Relaxed structures from a DFT study of Fe on Ni's site at the antiphase boundary on (110) in NiAl (Pm-3m)

They can include metastable forms and reference structures, such as a clean host or a free molecule. Learned potentials proposed many of the starting structures, and made any amorphous part.

A guest at one site (Al72FeNi71, net moment 1.8 μB), relaxed in r2SCAN:
144
Lattice="0 8.1003 0 -8.5917 0 0 -1.4319 -2.842 24.3886" pbc="T T T"
Al -4.301 0.418 0.946
Ni -8.597 2.449 0.948
Ni -5.728 2.448 0.949
Ni -2.874 2.449 0.949
Ni -8.597 6.487 0.947
Ni -5.728 6.488 0.948
Ni -2.874 6.488 0.948
Al -7.167 0.418 0.959
Al -1.434 0.418 0.959
Al -7.162 4.468 0.955
Al -4.301 4.468 0.955
Al -1.44 4.468 0.955
Fe -8.597 0.417 2.978
Ni -5.704 0.415 2.98
Ni -2.898 0.415 2.98
Al -7.165 2.433 2.979
Al -1.436 2.433 2.979
Al -4.301 2.451 2.979
Ni -8.597 4.465 2.979
Ni -5.745 4.465 2.98
Ni -2.857 4.465 2.979
Al -7.166 6.501 2.979
Al -4.301 6.483 2.978
Al -1.436 6.501 2.978
Al -7.169 0.423 5.002
Al -4.301 0.423 5.016
Al -1.434 0.423 5.002
Ni -8.596 2.454 5.007
Ni -5.728 2.453 5.007
Ni -2.874 2.453 5.007
Al -7.162 4.473 5.007
Al -4.301 4.473 5.006
Al -1.44 4.473 5.007
Ni -8.597 6.491 5.007
Ni -5.728 6.493 5.006
Ni -2.874 6.493 5.006
Ni -5.742 0.434 7.033
Ni -2.862 0.433 7.034
Al -4.301 2.449 7.031
Al -7.166 2.453 7.029
Al -1.437 2.454 7.029
Ni -8.597 4.483 7.013
Ni -5.728 4.484 7.04
Ni -2.875 4.483 7.039
Al -7.165 6.501 7.028
Al -4.301 6.505 7.03
Al -1.437 6.501 7.028
Ni -8.598 0.433 7.051
Al -7.165 0.405 9.07
Al -4.301 0.405 9.064
Al -1.438 0.405 9.07
Ni -8.598 2.428 9.056
Ni -5.735 2.43 9.053
Ni -2.868 2.43 9.053
Al -7.168 4.455 9.062
Al -4.301 4.455 9.068
Al -1.434 4.455 9.062
Ni -8.597 6.481 9.054
Ni -5.735 6.48 9.052
Ni -2.869 6.48 9.052
Al -7.166 2.429 11.039
Al -4.301 2.428 11.038
Al -1.437 2.429 11.039
Al -7.165 6.478 11.038
Al -4.301 6.479 11.037
Al -1.437 6.478 11.038
Ni -8.597 0.397 11.08
Ni -5.733 0.397 11.075
Ni -2.869 0.397 11.075
Ni -8.596 4.448 11.072
Ni -5.734 4.447 11.073
Ni -2.868 4.447 11.073
Ni -7.164 -0.379 13.199
Ni -4.301 -0.377 13.197
Ni -1.437 -0.379 13.199
Al -8.596 1.642 13.235
Al -5.732 1.641 13.234
Al -2.867 1.641 13.234
Ni -7.164 3.673 13.198
Ni -4.3 3.673 13.197
Ni -1.437 3.674 13.198
Al -8.596 5.692 13.233
Al -5.731 5.692 13.232
Al -2.869 5.692 13.233
Al -8.596 -0.385 15.205
Al -5.732 -0.385 15.205
Al -2.868 -0.385 15.205
Ni -7.164 1.641 15.22
Ni -4.299 1.64 15.22
Ni -1.437 1.641 15.222
Al -8.596 3.665 15.205
Al -5.732 3.665 15.205
Al -2.868 3.665 15.205
Ni -7.163 5.691 15.219
Ni -4.301 5.69 15.219
Ni -1.436 5.691 15.219
Ni -7.163 -0.414 17.231
Ni -4.3 -0.413 17.232
Ni -1.436 -0.416 17.233
Al -8.597 1.617 17.246
Al -5.732 1.617 17.246
Al -2.868 1.617 17.246
Ni -7.163 3.636 17.232
Ni -4.3 3.636 17.231
Ni -1.436 3.637 17.233
Al -8.595 5.668 17.243
Al -5.732 5.668 17.245
Al -2.87 5.668 17.244
Al -8.596 -0.403 19.262
Al -5.732 -0.403 19.262
Al -2.869 -0.403 19.262
Ni -7.165 1.622 19.272
Ni -4.3 1.623 19.271
Ni -1.436 1.622 19.273
Al -8.596 3.647 19.262
Al -5.732 3.648 19.262
Al -2.869 3.647 19.261
Ni -7.164 5.672 19.269
Ni -4.301 5.673 19.27
Ni -1.437 5.672 19.263
Al -8.596 -2.422 21.287
Al -5.733 -2.422 21.293
Al -2.869 -2.422 21.287
Ni -7.166 -0.395 21.289
Ni -4.299 -0.395 21.289
Ni -1.437 -0.396 21.286
Al -8.599 1.628 21.296
Al -5.733 1.628 21.289
Al -2.866 1.628 21.296
Ni -7.166 3.655 21.289
Ni -4.299 3.655 21.289
Ni -1.437 3.656 21.285
Ni -7.172 -2.423 23.319
Ni -4.293 -2.423 23.32
Ni -1.436 -2.423 23.302
Al -8.597 -0.397 23.313
Al -5.733 -0.401 23.311
Al -2.869 -0.397 23.313
Ni -7.159 1.627 23.314
Ni -4.306 1.627 23.314
Ni -1.437 1.626 23.34
Al -8.597 3.651 23.313
Al -5.733 3.655 23.311
Al -2.868 3.651 23.313

A guest at one site (Al72FeNi71, net moment 2.3 μB), relaxed in r2SCAN:
144
Lattice="0 8.1003 0 -8.5917 0 0 -1.4319 -2.842 24.3886" pbc="T T T"
Al -7.164 0.417 0.951
Al -4.301 0.416 0.951
Al -1.438 0.416 0.951
Ni -8.597 2.44 0.955
Ni -5.733 2.442 0.954
Ni -2.869 2.442 0.956
Al -7.165 4.466 0.954
Al -4.301 4.466 0.954
Al -1.437 4.466 0.954
Ni -8.597 6.491 0.954
Ni -5.733 6.491 0.954
Ni -2.869 6.491 0.954
Ni -8.597 0.41 2.972
Ni -5.733 0.408 2.975
Ni -2.87 0.41 2.976
Al -7.164 2.435 2.977
Al -4.301 2.435 2.977
Al -1.437 2.436 2.977
Ni -8.597 4.459 2.98
Ni -5.734 4.459 2.979
Ni -2.868 4.46 2.979
Al -7.166 6.486 2.976
Al -4.301 6.486 2.976
Al -1.437 6.486 2.976
Al -7.165 0.413 5.001
Al -4.302 0.412 5.005
Al -1.438 0.413 5.001
Ni -8.597 2.439 4.996
Ni -5.734 2.438 4.999
Ni -2.87 2.438 4.998
Al -7.166 4.463 5.008
Al -4.302 4.463 5.003
Al -1.437 4.463 5.008
Ni -8.598 6.487 4.996
Ni -5.735 6.487 4.994
Ni -2.868 6.487 4.994
Ni -8.598 0.419 7.024
Ni -5.739 0.419 7.037
Ni -2.865 0.418 7.037
Al -7.164 2.438 7.021
Al -4.302 2.435 7.022
Al -1.439 2.439 7.02
Ni -8.598 4.466 7.049
Ni -5.729 4.469 7.034
Ni -2.876 4.468 7.034
Al -7.166 6.487 7.019
Al -4.302 6.491 7.014
Al -1.437 6.486 7.019
Ni -8.598 2.418 9.039
Ni -5.732 2.417 9.048
Ni -2.872 2.417 9.047
Ni -8.598 6.456 9.042
Ni -5.726 6.46 9.035
Ni -2.878 6.46 9.035
Al -7.166 0.389 9.059
Al -4.302 0.39 9.059
Al -1.438 0.388 9.057
Al -7.163 4.436 9.062
Al -4.302 4.437 9.064
Al -1.44 4.436 9.062
Al -7.174 2.41 11.041
Al -4.301 2.418 11.037
Al -1.429 2.41 11.04
Al -7.143 6.445 11.023
Al -1.46 6.445 11.023
Al -4.302 6.459 11.033
Fe -8.597 0.337 11.137
Ni -5.716 0.384 11.075
Ni -2.887 0.384 11.075
Ni -8.597 4.433 11.072
Ni -5.734 4.43 11.075
Ni -2.867 4.43 11.075
Ni -7.175 -0.365 13.19
Ni -4.301 -0.37 13.198
Ni -1.424 -0.365 13.189
Al -5.737 1.649 13.236
Al -2.862 1.648 13.235
Ni -7.153 3.697 13.2
Ni -4.3 3.677 13.198
Ni -1.448 3.697 13.2
Al -8.596 5.71 13.227
Al -5.728 5.706 13.238
Al -2.872 5.706 13.238
Al -8.595 1.686 13.271
Al -8.596 -0.364 15.208
Al -5.732 -0.368 15.206
Al -2.867 -0.368 15.206
Ni -7.157 1.664 15.236
Ni -4.299 1.655 15.222
Ni -1.442 1.664 15.235
Al -8.596 3.688 15.208
Al -5.73 3.682 15.209
Al -2.869 3.682 15.209
Ni -7.162 5.711 15.225
Ni -4.3 5.707 15.223
Ni -1.437 5.711 15.225
Ni -7.163 -0.395 17.233
Ni -4.299 -0.397 17.233
Ni -1.435 -0.396 17.233
Ni -7.161 3.66 17.236
Ni -4.299 3.653 17.238
Ni -1.437 3.659 17.236
Al -8.596 5.686 17.248
Al -5.731 5.686 17.248
Al -2.869 5.686 17.248
Al -8.596 1.638 17.251
Al -5.73 1.635 17.252
Al -2.87 1.634 17.252
Al -8.596 -0.393 19.264
Al -5.732 -0.393 19.264
Al -2.868 -0.392 19.264
Ni -7.164 1.631 19.275
Ni -4.3 1.633 19.276
Ni -1.436 1.631 19.275
Al -8.596 3.657 19.266
Al -5.732 3.658 19.266
Al -2.868 3.657 19.266
Ni -7.164 5.68 19.271
Ni -4.3 5.684 19.273
Ni -1.437 5.68 19.27
Al -8.596 -2.416 21.292
Al -5.733 -2.416 21.292
Al -2.869 -2.415 21.292
Ni -7.165 -0.391 21.291
Ni -4.3 -0.388 21.291
Ni -1.436 -0.391 21.292
Al -8.597 1.634 21.294
Al -5.733 1.634 21.295
Al -2.868 1.634 21.295
Ni -7.164 3.661 21.294
Ni -4.3 3.661 21.291
Ni -1.437 3.661 21.293
Ni -7.164 -2.42 23.313
Ni -4.301 -2.421 23.313
Ni -1.437 -2.419 23.314
Al -8.596 -0.394 23.316
Al -5.733 -0.395 23.316
Al -2.869 -0.395 23.316
Ni -7.164 1.632 23.317
Ni -4.3 1.629 23.316
Ni -1.437 1.631 23.319
Al -8.597 3.655 23.317
Al -5.732 3.655 23.317
Al -2.869 3.655 23.317

A guest at one site (Al72FeNi71, net moment 1.6 μB), relaxed in r2SCAN:
144
Lattice="0 8.1003 0 -8.5917 0 0 -1.4319 -2.842 24.3886" pbc="T T T"
Ni -8.597 2.441 0.947
Al -7.164 0.416 0.952
Al -4.301 0.417 0.953
Al -1.437 0.416 0.952
Ni -5.732 2.442 0.953
Ni -2.87 2.442 0.954
Al -7.164 4.467 0.953
Al -4.301 4.467 0.953
Al -1.437 4.468 0.953
Ni -8.597 6.492 0.958
Ni -5.734 6.492 0.956
Ni -2.868 6.492 0.956
Ni -8.596 0.417 2.974
Ni -5.734 0.414 2.978
Ni -2.868 0.414 2.977
Al -7.164 2.442 2.973
Al -4.301 2.441 2.979
Al -1.438 2.441 2.973
Ni -8.597 4.464 2.975
Ni -5.734 4.465 2.978
Ni -2.867 4.465 2.978
Al -7.168 6.491 2.984
Al -4.301 6.491 2.976
Al -1.434 6.491 2.984
Al -7.164 0.42 5.002
Al -4.301 0.424 5.002
Al -1.438 0.42 5.002
Ni -8.597 2.447 4.984
Ni -5.74 2.447 5.001
Ni -2.862 2.447 5.002
Al -7.165 4.473 5.004
Al -4.301 4.469 5.003
Al -1.437 4.473 5.004
Ni -8.597 6.498 5.03
Ni -5.727 6.497 5
Ni -2.875 6.497 5
Ni -8.598 0.42 7.026
Ni -5.728 0.426 7.032
Ni -2.876 0.426 7.031
Al -7.166 2.449 7.026
Al -1.436 2.448 7.026
Al -4.301 2.45 7.016
Ni -8.597 4.482 7.034
Ni -5.727 4.487 7.033
Ni -2.877 4.487 7.033
Al -7.161 6.499 7.029
Al -4.302 6.501 7.03
Al -1.441 6.499 7.029
Fe -8.598 2.428 9.028
Ni -5.708 2.429 9.048
Ni -2.896 2.429 9.047
Al -7.17 0.415 9.066
Al -4.301 0.395 9.067
Al -1.433 0.415 9.065
Al -7.169 4.443 9.067
Al -1.433 4.444 9.067
Al -4.301 4.464 9.067
Ni -8.597 6.479 9.053
Ni -5.748 6.48 9.055
Ni -2.855 6.48 9.054
Al -7.173 2.434 11.024
Al -4.301 2.429 11.045
Al -1.43 2.434 11.024
Al -7.17 6.481 11.044
Al -4.301 6.48 11.039
Al -1.433 6.481 11.044
Ni -8.597 0.402 11.081
Ni -5.729 0.392 11.079
Ni -2.872 0.392 11.079
Ni -8.596 4.455 11.079
Ni -5.729 4.454 11.079
Ni -2.873 4.454 11.079
Ni -7.167 -0.375 13.205
Ni -4.301 -0.376 13.204
Ni -1.433 -0.376 13.205
Al -8.596 1.646 13.234
Al -5.735 1.643 13.231
Al -2.864 1.643 13.231
Ni -7.161 3.673 13.196
Ni -4.3 3.673 13.201
Ni -1.441 3.673 13.196
Al -8.596 5.691 13.234
Al -5.73 5.695 13.237
Al -2.869 5.695 13.237
Al -8.596 -0.382 15.21
Al -5.731 -0.383 15.209
Al -2.869 -0.382 15.209
Ni -7.163 1.642 15.221
Ni -4.3 1.644 15.218
Ni -1.436 1.642 15.221
Al -8.596 3.668 15.204
Al -5.733 3.667 15.206
Al -2.867 3.667 15.206
Ni -7.164 5.696 15.22
Ni -4.3 5.69 15.224
Ni -1.436 5.696 15.22
Ni -7.164 -0.414 17.235
Ni -4.299 -0.413 17.235
Ni -1.436 -0.414 17.235
Al -8.596 1.618 17.247
Al -5.732 1.618 17.246
Al -2.868 1.618 17.246
Ni -7.164 3.636 17.232
Ni -4.3 3.637 17.232
Ni -1.435 3.635 17.232
Al -8.596 5.667 17.247
Al -5.733 5.668 17.247
Al -2.868 5.668 17.247
Al -8.596 -0.403 19.264
Al -5.732 -0.403 19.263
Al -2.869 -0.403 19.264
Ni -7.164 1.621 19.272
Ni -4.3 1.623 19.271
Ni -1.436 1.62 19.271
Al -8.596 3.647 19.263
Al -5.733 3.647 19.263
Al -2.867 3.647 19.263
Ni -7.164 5.672 19.273
Ni -4.3 5.671 19.272
Ni -1.436 5.673 19.272
Al -8.597 -2.422 21.292
Al -5.733 -2.422 21.292
Al -2.868 -2.422 21.292
Ni -7.164 -0.394 21.29
Ni -4.301 -0.396 21.291
Ni -1.437 -0.394 21.29
Al -8.597 1.629 21.292
Al -5.732 1.629 21.292
Al -2.869 1.629 21.292
Ni -7.164 3.656 21.291
Ni -4.3 3.655 21.29
Ni -1.437 3.657 21.292
Ni -7.164 -2.424 23.314
Ni -4.301 -2.424 23.314
Ni -1.437 -2.423 23.316
Al -8.595 -0.399 23.315
Al -5.732 -0.399 23.316
Al -2.87 -0.399 23.315
Ni -7.164 1.626 23.314
Ni -4.301 1.627 23.315
Ni -1.437 1.624 23.316
Al -8.597 3.651 23.317
Al -5.733 3.652 23.317
Al -2.868 3.651 23.317

A guest at one site (Al72FeNi71, net moment 2 μB), relaxed in r2SCAN:
144
Lattice="0 8.1003 0 -8.5917 0 0 -1.4319 -2.842 24.3886" pbc="T T T"
Al -7.164 0.417 0.949
Al -1.438 0.417 0.95
Al -4.301 0.417 0.955
Ni -8.597 2.44 0.95
Ni -5.734 2.443 0.955
Ni -2.867 2.443 0.954
Al -7.168 4.468 0.957
Al -4.301 4.468 0.951
Al -1.434 4.467 0.957
Ni -8.597 6.494 0.951
Ni -5.734 6.493 0.955
Ni -2.867 6.492 0.955
Ni -8.596 0.417 2.967
Ni -5.74 0.417 2.985
Ni -2.862 0.416 2.985
Al -7.166 2.444 2.975
Al -4.301 2.44 2.973
Al -1.436 2.444 2.975
Ni -8.597 4.468 3.005
Ni -5.729 4.466 2.978
Ni -2.873 4.466 2.978
Al -7.165 6.492 2.976
Al -4.301 6.495 2.973
Al -1.436 6.492 2.976
Al -7.168 0.423 5.013
Al -4.301 0.423 5
Al -1.435 0.423 5.013
Ni -8.597 2.454 4.994
Ni -5.728 2.453 4.991
Ni -2.875 2.453 4.991
Al -7.162 4.473 5.01
Al -4.301 4.473 5.009
Al -1.441 4.473 5.01
Ni -8.597 6.493 4.994
Ni -5.727 6.493 4.992
Ni -2.875 6.493 4.992
Fe -8.598 0.425 7.035
Ni -5.704 0.432 7.038
Ni -2.9 0.432 7.038
Al -7.166 2.442 7.026
Al -1.436 2.442 7.026
Al -4.301 2.461 7.024
Ni -8.598 4.482 7.04
Ni -5.746 4.482 7.04
Ni -2.858 4.482 7.039
Al -7.164 6.509 7.025
Al -4.301 6.492 7.025
Al -1.438 6.509 7.025
Al -7.169 0.407 9.058
Al -4.301 0.407 9.073
Al -1.435 0.407 9.059
Ni -8.597 2.438 9.059
Ni -5.728 2.436 9.057
Ni -2.875 2.436 9.058
Al -7.161 4.456 9.066
Al -4.301 4.456 9.065
Al -1.441 4.457 9.066
Ni -8.597 6.475 9.058
Ni -5.728 6.476 9.058
Ni -2.875 6.477 9.058
Al -7.167 2.434 11.04
Al -4.302 2.427 11.044
Al -1.436 2.434 11.041
Al -7.163 6.48 11.041
Al -4.301 6.485 11.043
Al -1.44 6.48 11.041
Ni -8.597 0.4 11.082
Ni -5.742 0.401 11.068
Ni -2.859 0.401 11.068
Ni -5.726 4.45 11.076
Ni -2.875 4.449 11.075
Ni -8.597 4.457 11.056
Ni -7.162 -0.379 13.2
Ni -4.3 -0.372 13.196
Ni -1.439 -0.379 13.201
Al -8.596 1.641 13.236
Al -5.735 1.643 13.234
Al -2.865 1.643 13.234
Ni -7.166 3.677 13.195
Ni -4.301 3.671 13.203
Ni -1.434 3.678 13.195
Al -8.596 5.693 13.233
Al -5.73 5.692 13.235
Al -2.87 5.692 13.235
Al -8.596 -0.387 15.206
Al -5.731 -0.386 15.206
Al -2.869 -0.386 15.206
Ni -7.164 1.638 15.22
Ni -4.3 1.64 15.219
Ni -1.435 1.638 15.221
Al -8.596 3.664 15.206
Al -5.734 3.664 15.206
Al -2.867 3.664 15.206
Ni -7.164 5.689 15.22
Ni -4.299 5.689 15.222
Ni -1.437 5.689 15.22
Ni -7.164 -0.417 17.233
Ni -4.3 -0.415 17.231
Ni -1.435 -0.418 17.232
Al -8.596 1.616 17.246
Al -5.732 1.616 17.246
Al -2.868 1.616 17.246
Ni -7.164 3.634 17.232
Ni -4.299 3.633 17.232
Ni -1.436 3.635 17.232
Al -8.596 5.665 17.246
Al -5.732 5.666 17.245
Al -2.869 5.666 17.246
Al -8.596 -0.403 19.263
Al -5.732 -0.404 19.262
Al -2.868 -0.404 19.262
Ni -7.164 1.622 19.272
Ni -4.3 1.621 19.271
Ni -1.437 1.622 19.273
Al -8.596 3.646 19.262
Al -5.732 3.646 19.262
Al -2.868 3.646 19.263
Ni -7.163 5.672 19.271
Ni -4.301 5.671 19.272
Ni -1.436 5.673 19.271
Al -8.595 -2.422 21.29
Al -5.733 -2.423 21.292
Al -2.87 -2.422 21.29
Ni -7.164 -0.396 21.29
Ni -4.301 -0.395 21.29
Ni -1.437 -0.397 21.291
Al -8.597 1.628 21.292
Al -5.733 1.628 21.292
Al -2.868 1.628 21.292
Ni -7.164 3.654 21.29
Ni -4.301 3.654 21.29
Ni -1.437 3.656 21.291
Ni -7.164 -2.424 23.313
Ni -4.301 -2.424 23.314
Ni -1.437 -2.425 23.308
Al -8.596 -0.399 23.316
Al -5.733 -0.399 23.317
Al -2.869 -0.399 23.316
Ni -7.165 1.626 23.314
Ni -4.3 1.626 23.314
Ni -1.436 1.625 23.317
Al -8.596 3.651 23.316
Al -5.733 3.652 23.317
Al -2.869 3.651 23.316

A guest at one site (Al72FeNi71, net moment 1.9 μB), relaxed in r2SCAN:
144
Lattice="0 8.1003 0 -8.5917 0 0 -1.4319 -2.842 24.3886" pbc="T T T"
Al -7.165 0.425 0.954
Al -4.301 0.407 0.954
Al -1.437 0.424 0.954
Fe -8.597 2.441 0.952
Ni -5.703 2.441 0.955
Ni -2.899 2.441 0.955
Al -7.165 4.458 0.954
Al -4.301 4.476 0.954
Al -1.436 4.458 0.954
Ni -8.597 6.491 0.956
Ni -5.745 6.492 0.957
Ni -2.858 6.492 0.956
Ni -8.597 0.407 2.987
Ni -5.728 0.408 2.988
Ni -2.874 0.408 2.988
Al -7.168 2.44 2.972
Al -4.301 2.44 2.986
Al -1.434 2.44 2.972
Ni -8.597 4.469 2.988
Ni -5.728 4.469 2.987
Ni -2.874 4.469 2.987
Al -7.162 6.49 2.978
Al -4.301 6.49 2.978
Al -1.44 6.49 2.977
Al -7.166 0.421 5.012
Al -4.301 0.425 5.014
Al -1.436 0.421 5.012
Ni -8.597 2.447 5.011
Ni -5.741 2.446 4.993
Ni -2.861 2.446 4.994
Al -7.165 4.473 5.011
Al -4.301 4.469 5.014
Al -1.437 4.473 5.011
Ni -8.597 6.496 4.976
Ni -5.728 6.497 5.001
Ni -2.874 6.497 5.001
Ni -8.598 0.437 7.044
Ni -5.735 0.434 7.04
Ni -2.868 0.434 7.04
Al -7.164 2.453 7.029
Al -4.301 2.453 7.023
Al -1.438 2.453 7.029
Ni -8.598 4.483 7.043
Ni -5.735 4.485 7.04
Ni -2.869 4.485 7.04
Al -7.168 6.504 7.022
Al -4.301 6.503 7.028
Al -1.434 6.503 7.022
Ni -8.598 6.483 9.05
Al -7.165 0.407 9.067
Al -4.301 0.408 9.066
Al -1.437 0.407 9.067
Ni -8.597 2.432 9.057
Ni -5.733 2.432 9.052
Ni -2.869 2.432 9.053
Al -7.165 4.458 9.067
Al -4.301 4.457 9.066
Al -1.437 4.458 9.067
Ni -5.734 6.482 9.052
Ni -2.868 6.483 9.051
Al -7.164 2.431 11.039
Al -4.301 2.43 11.038
Al -1.438 2.431 11.039
Al -7.166 6.481 11.038
Al -4.301 6.481 11.037
Al -1.437 6.481 11.038
Ni -8.597 0.401 11.073
Ni -5.732 0.399 11.073
Ni -2.869 0.399 11.074
Ni -8.596 4.449 11.074
Ni -5.732 4.45 11.074
Ni -2.869 4.45 11.074
Ni -7.165 -0.375 13.197
Ni -4.302 -0.376 13.197
Ni -1.436 -0.376 13.197
Al -8.596 1.643 13.233
Al -5.732 1.643 13.233
Al -2.869 1.643 13.234
Ni -7.164 3.674 13.198
Ni -4.301 3.674 13.198
Ni -1.437 3.674 13.2
Al -8.596 5.692 13.233
Al -5.732 5.693 13.232
Al -2.868 5.693 13.232
Al -8.595 -0.385 15.203
Al -5.732 -0.385 15.205
Al -2.869 -0.385 15.203
Ni -7.164 1.64 15.219
Ni -4.3 1.641 15.22
Ni -1.436 1.639 15.22
Al -8.597 3.665 15.206
Al -5.732 3.665 15.206
Al -2.868 3.665 15.206
Ni -7.164 5.69 15.219
Ni -4.3 5.69 15.219
Ni -1.436 5.692 15.22
Ni -7.163 -0.414 17.23
Ni -4.3 -0.414 17.23
Ni -1.436 -0.414 17.225
Al -8.596 1.617 17.245
Al -5.732 1.617 17.245
Al -2.869 1.618 17.245
Ni -7.164 3.635 17.232
Ni -4.299 3.636 17.232
Ni -1.436 3.636 17.234
Al -8.596 5.667 17.244
Al -5.732 5.668 17.245
Al -2.869 5.667 17.244
Al -8.595 -0.404 19.258
Al -5.732 -0.404 19.264
Al -2.869 -0.404 19.258
Ni -7.165 1.622 19.27
Ni -4.299 1.622 19.27
Ni -1.437 1.62 19.267
Al -8.599 3.647 19.266
Al -5.732 3.647 19.26
Al -2.866 3.647 19.266
Ni -7.166 5.672 19.27
Ni -4.299 5.671 19.27
Ni -1.436 5.673 19.267
Al -8.597 -2.423 21.288
Al -5.733 -2.42 21.286
Al -2.869 -2.423 21.288
Ni -7.172 -0.395 21.294
Ni -4.294 -0.396 21.295
Ni -1.437 -0.396 21.278
Al -8.597 1.629 21.288
Al -5.733 1.625 21.286
Al -2.868 1.629 21.288
Ni -7.16 3.655 21.29
Ni -4.305 3.654 21.29
Ni -1.437 3.655 21.315
Ni -7.159 -2.43 23.307
Ni -4.306 -2.429 23.307
Ni -1.437 -2.43 23.307
Al -8.599 -0.399 23.321
Al -5.733 -0.399 23.309
Al -2.866 -0.399 23.322
Ni -7.159 1.631 23.307
Ni -4.306 1.631 23.307
Ni -1.436 1.632 23.308
Al -8.593 3.651 23.319
Al -5.733 3.651 23.318
Al -2.872 3.651 23.319
